Relaxed point defects in Ti3Si (P63/mmc)

Each is one defect in a periodic cell, named by the atoms that it adds and removes. Nearby atoms may have rearranged, and its site needn't be the most stable one. Unless it was free, the lattice is the bulk crystal's, which may come from another functional.

One interstitial O atom (OSi4Ti12), relaxed in r2SCAN with the lattice free:
17
Lattice="2.9155 4.7429 0.0182 2.9154 -4.7429 -0.0182 0 -0.0336 -9.0552" pbc="T T T"
Ti 2.918 3.232 -8.154
Si 2.917 -1.587 -8.008
Ti 1.508 0.925 -7.974
Ti 4.327 0.925 -7.974
O 0.002 -0.026 -6.855
Ti 1.508 -0.977 -5.737
Ti 4.327 -0.977 -5.737
Si 2.917 1.535 -5.703
Ti 2.917 -3.284 -5.556
Si 2.917 -1.596 -3.466
Ti 2.917 3.292 -3.47
Ti 1.575 0.879 -3.43
Ti 4.26 0.879 -3.43
Ti 2.917 -3.31 -1.185
Ti 1.575 -0.897 -1.225
Ti 4.26 -0.897 -1.225
Si 2.917 1.578 -1.189
